Relaxed structures from a DFT study of interstitial O near the interface of amorphous HfO2 on amorphous InGaZnO4

They can include metastable forms and reference structures, such as a clean host or a free molecule. Learned potentials proposed many of the starting structures, and made any amorphous part.

A periodic cell (Ga40Hf80In40O321Zn40, charge -2), relaxed in HSE06:
521
Lattice="11 11 0 -11 11 0 0 0 26.3517" pbc="T T T"
O -4.941 8.413 0.09
O 6.055 8.418 0.119
O -3.087 12.068 0.051
O 7.909 12.081 0.057
In -9.281 9.326 0.243
In 1.716 9.332 0.236
O 4.348 5.739 0.449
O 4.35 16.737 0.432
O -5.807 11.096 0.477
O 5.197 11.091 0.484
Ga 0.842 4.337 0.719
O -7.571 8.286 0.667
O 3.423 8.292 0.677
Ga 0.85 15.334 0.722
In -1.417 2.113 0.928
O -0.619 5.617 0.878
In -1.418 13.11 0.924
O -0.625 16.599 0.869
Zn -5.769 13.03 1.028
Zn 5.233 13.032 1.017
O 0.184 7.986 1.121
O 0.189 18.967 1.13
O -3.341 9.781 1.504
O 7.664 9.791 1.517
Zn -4.026 7.485 1.575
Zn 6.963 7.465 1.585
O -3.821 5.411 1.685
O -3.821 16.4 1.694
In -6.156 9.565 1.802
In 4.841 9.564 1.816
In -1.298 9.562 1.868
O -10.261 10.289 1.855
O 0.752 10.294 1.855
In -9.118 12.033 1.918
In 1.886 12.03 1.931
In -1.304 20.526 1.873
O 0.746 2.828 1.98
O 1.828 5.366 1.977
Zn -3.72 11.599 2.046
O 0.755 13.831 1.989
O 1.833 16.368 1.976
Zn 7.274 11.599 2.062
Ga -2.008 5.505 2.215
In 3.618 6.611 2.218
O -7.359 13.144 2.208
O 3.645 13.135 2.209
Ga -2.004 16.494 2.213
In 3.634 17.599 2.211
O -2.222 7.446 2.3
O -2.235 18.431 2.311
Ga 0.63 6.765 2.45
O -4.378 13.409 2.395
O 6.622 13.409 2.373
Ga 0.645 17.763 2.467
O -1.763 3.662 2.625
O -1.718 11.826 2.642
O -1.769 14.648 2.637
O 9.262 11.855 2.666
O -5.645 7.748 2.765
O 5.348 7.742 2.777
O -7.793 10.44 2.807
O 3.205 10.426 2.837
Zn 2.948 3.781 2.88
Zn 2.941 14.771 2.88
Zn 6.209 15.199 2.937
Zn -4.793 15.204 2.954
O 1.964 7.818 3.113
O 1.979 18.824 3.105
O -5.151 10.84 3.357
O 5.852 10.834 3.381
O 4.497 15.867 3.442
O 4.499 4.881 3.462
O -0.548 5.919 3.622
Ga -9.358 9.614 3.558
Ga 1.623 9.607 3.579
O -0.544 16.915 3.622
Zn -6.763 11.921 3.715
Zn 4.235 11.912 3.719
In 0.098 3.843 3.79
In 0.093 14.839 3.797
O -0.688 9.286 3.923
Zn -2.851 13.447 3.882
Zn 8.18 13.433 3.861
O -0.716 20.263 3.922
O -9.78 11.591 4.091
O 1.223 11.598 4.104
O -3.345 5.987 4.525
In -1.892 7.596 4.5
In -1.9 18.571 4.523
O 1.987 4.001 4.557
In 10.194 11.333 4.595
In -0.805 11.361 4.607
O 1.982 15.005 4.562
O -3.345 16.959 4.551
In -5.212 7.194 4.738
In 5.783 7.166 4.739
Ga -4.157 10.381 4.803
Ga 6.841 10.358 4.827
O 3.669 6.826 4.922
O -3.711 8.653 4.941
O 3.675 17.819 4.894
O 7.273 8.627 4.967
O 6.772 14.268 5.007
O -0.824 2.591 5.143
O -4.25 14.275 5.052
O 8.175 11.638 5.227
O -2.833 11.68 5.196
O -0.827 13.632 5.183
O -8.921 9.427 5.399
O 2.046 9.409 5.436
O -7.271 12.692 5.397
O 3.736 12.697 5.394
In 3.622 4.827 5.531
In 3.629 15.825 5.521
Ga -3.752 4.804 5.877
Ga -3.755 15.802 5.931
Ga -8.002 8.001 6.081
Ga 2.99 7.991 6.125
In -8.975 11.578 6.086
In 2.011 11.62 6.106
Zn -5.582 13.141 6.094
Zn 5.433 13.143 6.059
O -5.374 5.602 6.267
O -5.05 11.092 6.25
O 5.964 11.074 6.288
O -5.375 16.623 6.298
O -1.077 7.474 6.431
O -0.034 10.753 6.497
O -1.113 18.464 6.469
O -0.037 21.701 6.481
O -6.241 8.454 6.641
O 4.738 8.463 6.698
Zn 0.384 8.79 6.724
Zn 0.369 19.749 6.771
Ga -0.387 2.975 6.897
Ga -0.402 14.019 6.945
Ga -3.276 11.927 7.075
Ga 7.729 11.931 7.086
O 0.106 4.696 7.233
O 1.808 18.387 7.31
O -2.661 4.838 7.359
O 1.805 7.356 7.35
Ga -6.112 10.119 7.419
Ga 4.876 10.134 7.445
O 0.037 15.74 7.396
O -2.703 15.846 7.44
O 3.303 4.455 7.531
Ga -1.202 6 7.474
O 3.278 15.47 7.52
O 0.987 1.877 7.57
O 0.989 12.927 7.573
Ga -1.28 17.054 7.598
Zn -5.459 6.952 7.694
Zn 5.566 6.973 7.716
O -7.856 10.665 7.686
O 3.147 10.714 7.698
O -4.524 13.191 7.729
O 6.475 13.215 7.687
O -1.815 2.123 7.753
O -1.829 13.129 7.771
O -2.511 10.497 7.92
O 8.464 10.54 8.036
Zn 1.723 16.573 8.038
Zn 1.731 5.532 8.056
In 10.394 11.334 8.43
In -0.646 11.33 8.47
O -3.843 7.245 8.659
O 7.18 7.282 8.7
O 0.641 9.479 8.761
O 0.595 20.483 8.798
In -3.232 3.429 8.922
O -5.153 10.394 8.902
O 5.778 10.413 8.978
In -3.21 14.362 8.999
Zn 2.026 2.248 9.122
Ga 4.212 4.5 9.233
O -0.623 6.431 9.211
O 4.497 6.414 9.203
In -3.417 9.167 9.193
Zn 1.971 13.281 9.154
Ga 4.181 15.526 9.227
O 4.468 17.415 9.174
In 7.535 9.197 9.276
Ga -8.619 9.981 9.26
Ga 2.381 10.017 9.262
O -0.775 17.63 9.329
Zn -5.503 12.305 9.452
Zn 5.436 12.352 9.451
O -7.076 13.662 9.526
O 3.899 13.681 9.532
Ga -0.036 8.135 9.845
O -7.357 8.894 10.01
O 3.62 8.905 10.027
O -4.899 15.465 9.983
O 6.094 15.486 9.963
O 2.347 16.408 10.024
Ga -0.12 19.294 10.037
O 2.407 5.328 10.053
O -8.967 11.466 10.209
O 2.025 11.487 10.239
O -1.679 8.688 10.335
O 7.084 12.97 10.306
O -1.072 11.817 10.399
O 10.025 11.873 10.371
O -3.885 12.898 10.415
In -4.698 6.618 10.526
In 6.318 6.575 10.546
Ga 3.172 7.084 10.467
Ga 3.137 18.12 10.476
O -1.962 3.885 10.558
O -1.986 14.939 10.626
O -1.734 19.991 10.578
Ga -1.372 5.616 10.71
Ga -1.381 16.663 10.803
O 1.345 2.741 10.919
O 1.333 13.804 10.925
O 1.395 7.784 10.954
O -4.48 8.796 11.031
O 1.379 18.914 11.029
O 6.458 8.769 11.082
O -6.183 11.537 11.136
Ga -6.114 9.725 11.249
Ga 4.866 9.78 11.194
O 4.894 11.609 11.242
In 8.277 11.722 11.376
Zn 0.584 0.649 11.533
Zn 0.452 11.419 11.513
In -7.674 12.838 11.534
Ga 1.692 4.392 11.606
O -2.829 6.33 11.558
In 3.281 12.859 11.555
Ga 1.709 15.454 11.585
O -2.835 17.422 11.617
O -6.487 6.717 11.735
In -2.874 11.539 11.65
Zn 6.682 14.398 11.693
O 4.528 6.684 11.798
Zn -4.201 14.328 11.765
O -0.009 5.192 11.881
O 0.018 16.229 11.908
O 3.485 14.993 12.091
O 3.462 3.908 12.161
In -2.306 8.311 12.391
In -1.202 3.285 12.503
In -1.117 14.199 12.486
In -2.414 19.46 12.517
O -1.637 10.204 12.561
O 0.29 20.99 12.564
Ga 1.182 8.26 12.828
O 1.164 10.073 12.787
Ga 4.437 5.23 12.888
O -6.801 9.312 12.907
O 4.24 9.385 12.89
O 7.872 13.211 12.896
Ga 4.419 16.323 12.878
Ga 1.07 19.364 12.92
O 8.044 10.526 12.992
O -2.977 13.209 12.977
O -0.272 1.602 13.176
O -4.263 10.821 13.209
O -0.06 12.587 13.167
O -4.83 15.53 13.161
O 6.131 15.57 13.152
O -0.473 7.502 13.278
O -8.396 12.068 13.315
O -0.596 18.524 13.322
O 2.095 6.707 13.45
O 2.06 17.788 13.415
O 2.887 12.259 13.471
O 1.151 3.936 13.603
O 1.228 14.991 13.635
Zn -3.327 5.862 13.741
Zn 5.588 8.388 13.681
Zn -3.225 16.804 13.687
O -3.684 7.723 13.758
O 7.265 7.658 13.838
Zn -5.097 8.991 13.824
Zn 10.242 10.747 13.937
O -1.618 4.679 13.989
Zn 2.965 10.352 13.998
Zn -0.493 10.672 13.969
O -1.558 15.645 13.978
Hf 0.264 5.759 14.122
Zn -7.767 10.39 14.141
Hf 0.287 16.794 14.115
Hf 1.39 2.143 14.478
Hf 1.465 13.207 14.467
Hf 7.367 12.008 14.628
O 4.281 5.544 14.719
Hf -3.772 12.004 14.707
O 4.276 16.623 14.71
O 1.838 19.922 14.747
O 1.835 8.756 14.928
O 5.628 13.288 15.098
O -5.455 13.321 15.17
Hf 3.1 18.318 15.237
Hf 3.024 7.162 15.344
O -2.143 10.978 15.307
O 8.906 10.911 15.365
Hf -5.318 15.294 15.436
Hf 5.619 15.271 15.399
O 4.772 8.207 15.474
O -6.156 8.377 15.482
O 0.607 11.279 15.531
O -10.41 11.352 15.496
O -3.675 5.176 15.648
O 6.054 10.849 15.743
O 8.395 13.387 15.707
O -3.635 16.252 15.653
O 1.67 5.683 15.845
O -2.575 13.48 15.768
O 1.711 16.844 15.781
O 0.026 2.823 15.932
O -0.77 6.034 15.902
O -5.027 10.909 15.946
O -8.199 13.643 15.884
O 2.888 13.692 15.927
O -0.745 17.055 15.897
O 3.247 10.779 16.029
O 0.145 13.764 15.991
O -7.804 10.844 16.058
Hf -1.813 4.303 16.167
Hf -1.818 15.331 16.171
Hf -1.096 12.178 16.515
Hf 4.465 12.257 16.506
Hf -1.062 1.176 16.552
Hf -6.543 12.274 16.604
Hf 1.332 9.733 16.714
Hf -9.682 9.802 16.708
Hf 5.904 9.084 16.878
O -3.447 7.845 16.953
O 7.545 8.013 16.965
Hf -5.005 9.117 17.039
O 2.462 18.947 17.148
O -0.167 19.291 17.143
O 2.44 7.819 17.249
O -0.183 8.266 17.174
O 5.392 15.35 17.354
O -5.59 15.387 17.379
Hf 0.641 17.449 17.398
Hf 1.739 3.374 17.506
Hf 0.609 6.426 17.453
Hf 1.723 14.315 17.539
O -0.12 4.368 17.666
O -0.122 15.368 17.662
O -0.706 10.606 17.794
O 10.436 10.631 17.795
O -2.679 4.639 17.952
O 5.147 7.469 18.02
O 5.804 12.496 18.043
O -2.686 15.657 17.965
O -5.842 7.519 18.072
Hf -1.983 8.71 18.146
O -5.149 12.561 18.097
Hf -1.933 19.758 18.148
Hf -4.23 6.118 18.16
Hf -4.242 17.141 18.2
O -1.701 1.977 18.3
O -1.706 12.953 18.317
O -7.543 13.324 18.301
O 3.432 13.277 18.319
O -3.447 10.109 18.354
O -8.821 10.314 18.399
O 2.22 10.267 18.396
O 7.892 10.365 18.523
O 2.097 16.157 18.546
O 2.101 5.154 18.584
O 5.057 9.976 18.557
O -6.084 10.07 18.585
O 1.006 2.025 18.71
O 0.976 12.956 18.744
Hf -7.488 8.559 19.035
Hf 3.538 8.518 19.051
Hf 5.2 14.24 19.148
Hf -5.778 14.273 19.189
Hf -1.18 3.751 19.29
O -0.407 6.172 19.342
O -2.863 7.174 19.272
Hf -1.203 14.75 19.274
O -0.411 17.205 19.316
O -2.863 18.222 19.256
Hf 9.683 11.403 19.642
O -5.177 5.311 19.725
Hf -4.719 11.29 19.718
Hf 6.298 11.284 19.744
Hf -1.177 11.426 19.652
Hf 2.568 11.837 19.727
Hf -8.453 11.873 19.717
O 1.66 18.809 19.714
O 1.673 7.78 19.755
O -5.152 16.322 19.756
O -1.007 9.091 19.94
O -1.006 20.085 19.965
O 6.819 13.523 20.173
O -4.173 13.556 20.233
Hf 1.359 16.798 20.345
Hf 1.368 5.774 20.389
O -6.454 12.311 20.412
O 4.557 12.28 20.411
O -2.369 4.747 20.534
O -2.363 15.767 20.529
O -10.481 11.218 20.65
O -1.299 2.187 20.743
O -6.758 7.648 20.705
O 4.255 7.612 20.709
O 3.006 9.931 20.652
O -8.05 9.96 20.663
O -2.859 11.089 20.73
O 0.586 11.187 20.671
O 0.392 15.074 20.718
O 0.383 4.056 20.75
O -1.264 13.187 20.765
O 4.174 14.839 20.803
O -6.85 14.864 20.818
Hf -1.748 6.632 20.943
O 8.1 11.168 20.897
Hf -1.74 17.656 20.921
Hf 0.799 9.124 21.066
Hf 0.803 20.163 21.058
O -8.736 13.035 21.418
O 2.28 13.037 21.409
O 5.992 9.931 21.466
O -5.002 9.968 21.47
Hf 4.654 5.743 21.619
Hf 4.666 16.741 21.578
Hf -3.496 3.565 21.745
O 0.143 7.048 21.772
Hf -3.474 14.608 21.782
O 0.146 18.051 21.756
Hf 0.363 2.244 21.876
O -3.059 7.834 21.876
Hf 0.394 13.298 21.887
O -3.05 18.829 21.898
O 2.527 5.935 22.008
O 2.532 16.933 21.965
O -4.499 5.237 22.291
Hf -6.816 9.241 22.268
Hf 4.192 9.238 22.279
Hf -3.09 9.789 22.335
Hf -6.877 13.353 22.337
Hf 4.126 13.351 22.331
O -4.51 16.249 22.319
Hf 7.904 9.785 22.383
O 2.083 8.694 22.63
O -0.908 9.578 22.558
O 2.08 19.691 22.627
O -0.916 20.575 22.58
O -2.073 5.623 22.865
O -6.966 11.249 22.862
O 4.033 11.242 22.867
O 6.163 13.442 22.901
O -4.834 13.465 22.921
O -2.082 16.594 22.859
O -5.904 7.41 23.109
O 5.085 7.407 23.128
O -2.273 2.886 23.22
O 4.141 4.302 23.237
O -2.256 13.887 23.239
O 4.144 15.301 23.214
Hf 1.529 17.955 23.427
O 0.6 0.827 23.466
O 0.395 3.396 23.541
Hf 1.525 6.971 23.461
O 0.596 11.85 23.461
O 0.416 14.428 23.547
Hf -3.77 6.753 23.574
Hf -3.761 17.747 23.586
O -2.488 11.146 23.962
O 8.512 11.131 24.008
O -3.736 8.806 24.081
O 7.246 8.794 24.115
Hf -1.317 4.417 24.333
O -7.748 13.13 24.321
O 3.257 13.136 24.317
Hf -0.61 10.435 24.36
Hf 10.397 10.422 24.379
Hf -1.317 15.428 24.353
O -7.03 9.285 24.514
O 3.967 9.287 24.53
O 0.077 6.03 24.594
O -4.877 11.336 24.591
O 6.122 11.334 24.594
Hf -3.652 12.988 24.56
Hf 7.342 12.992 24.562
O 0.086 17.035 24.586
O 2.942 6.357 24.716
O 2.946 17.346 24.689
O -5.122 5.86 24.898
O 0.609 8.645 24.893
Hf -6.874 11.256 24.883
Hf 4.128 11.259 24.886
O -5.113 16.869 24.92
O 0.612 19.646 24.904
Hf 1.193 2.07 25.007
Hf 1.199 13.067 25.013
Hf 3.971 4.368 25.195
Hf 3.976 15.363 25.174
O -2.502 17.388 25.246
O -2.523 6.409 25.253
Hf -6.438 7.428 25.321
Hf 4.568 7.434 25.336
O -2.81 3.649 25.53
O -2.806 14.638 25.551
Hf -3.727 10.028 25.771
Hf 7.274 10.037 25.791
O -5.477 14.108 25.791
O 5.531 14.099 25.769
O -0.192 0.8 25.933
O -0.3 3.331 25.939
Hf -0.854 7.294 25.854
O -1.7 9.272 25.87
O -0.192 11.79 25.925
O -0.291 14.32 25.943
Hf -0.841 18.288 25.856
O -1.7 20.256 25.89
O 2.222 3.706 26.006
O 2.23 14.707 26.006
O -8.619 11.381 26.13
O 2.383 11.391 26.129
Zn -4.203 4.8 26.25
Zn -4.211 15.78 26.262
